Relaxed surfaces of NiRh3Al4 (P4/mmm)

Miller indices refer to the conventional cell with roughly a = 3.0 Å, c = 12.0 Å. A slab's termination, or an adsorbate's site, needn't be the most stable one. Unless it was free, the lattice is the bulk crystal's, which may come from another functional.

A (110) slab (16 Al, 4 Ni and 12 Rh atoms), relaxed in RPBE:
32
Lattice="4.2499 0 0 0 11.9167 0 0 0 20.7149" pbc="T T F"
Al 2.125 1.427 7.111
Al 2.125 4.436 7.102
Al 2.125 7.481 7.102
Al 2.125 10.49 7.111
Rh 0 2.886 7.237
Rh 0 5.958 7.226
Rh 0 9.031 7.237
Ni 0 0 7.292
Al 0 1.44 9.276
Rh 2.125 2.919 9.335
Al 0 4.448 9.255
Rh 2.125 5.958 9.33
Al 0 7.469 9.255
Rh 2.125 8.997 9.335
Al 0 10.477 9.276
Ni 2.125 0 9.359
Ni 0 0 11.356
Al 2.125 1.44 11.439
Rh 0 2.919 11.38
Rh 0 5.958 11.385
Rh 0 8.997 11.38
Al 2.125 10.477 11.439
Al 2.125 4.448 11.46
Al 2.125 7.469 11.46
Ni 2.125 0 13.422
Rh 2.125 2.886 13.478
Rh 2.125 5.958 13.489
Rh 2.125 9.031 13.478
Al 0 1.427 13.604
Al 0 4.436 13.613
Al 0 7.481 13.613
Al 0 10.49 13.604

A (110) slab with CO added as an adsorbate (32 Al, 1 C, 8 Ni, 1 O and 24 Rh atoms), relaxed in RPBE with the first 32 atoms held:
66
Lattice="8.4999 0 0 0 11.9167 0 0 0 20.7149" pbc="T T F"
Al 2.125 1.427 5.861
Al 6.375 1.427 5.861
Al 2.125 4.436 5.852
Al 6.375 4.436 5.852
Al 2.125 7.481 5.852
Al 6.375 7.481 5.852
Al 2.125 10.49 5.861
Al 6.375 10.49 5.861
Ni 0 0 6.042
Ni 4.25 0 6.042
Rh 0 2.886 5.987
Rh 4.25 2.886 5.987
Rh 0 5.958 5.976
Rh 4.25 5.958 5.976
Rh 0 9.031 5.987
Rh 4.25 9.031 5.987
Al 0 1.44 8.026
Al 4.25 1.44 8.026
Al 0 4.448 8.005
Al 4.25 4.448 8.005
Al 0 7.469 8.005
Al 4.25 7.469 8.005
Al 0 10.477 8.026
Al 4.25 10.477 8.026
Ni 2.125 0 8.109
Ni 6.375 0 8.109
Rh 2.125 2.919 8.085
Rh 6.375 2.919 8.085
Rh 2.125 5.958 8.08
Rh 6.375 5.958 8.08
Rh 2.125 8.997 8.085
Rh 6.375 8.997 8.085
Ni 4.252 0 10.098
Ni 8.497 0 10.098
Rh 0 2.919 10.132
Rh 4.249 2.919 10.132
Rh 0 8.998 10.132
Rh 4.249 8.998 10.132
Al 2.125 1.433 10.188
Al 6.375 1.434 10.188
Al 2.125 4.434 10.211
Al 6.375 4.456 10.201
Rh 0.048 5.958 10.152
Rh 4.202 5.958 10.152
Al 2.125 7.482 10.211
Al 6.375 7.46 10.201
Al 2.125 10.483 10.189
Al 6.375 10.482 10.188
Ni 2.125 -0.001 12.176
Ni 6.375 0 12.174
Rh 2.125 2.884 12.225
Rh 6.375 2.886 12.224
Rh 6.375 5.958 12.209
Rh 2.125 9.032 12.225
Rh 6.375 9.03 12.223
Al 4.286 4.435 12.349
Al 8.464 4.435 12.349
Al 4.285 7.481 12.349
Al 8.464 7.481 12.349
Al 4.255 1.419 12.352
Al 8.495 1.419 12.352
Rh 2.125 5.959 12.434
Al 4.255 10.497 12.352
Al 8.495 10.497 12.352
C 2.123 5.959 14.319
O 2.12 5.965 15.479
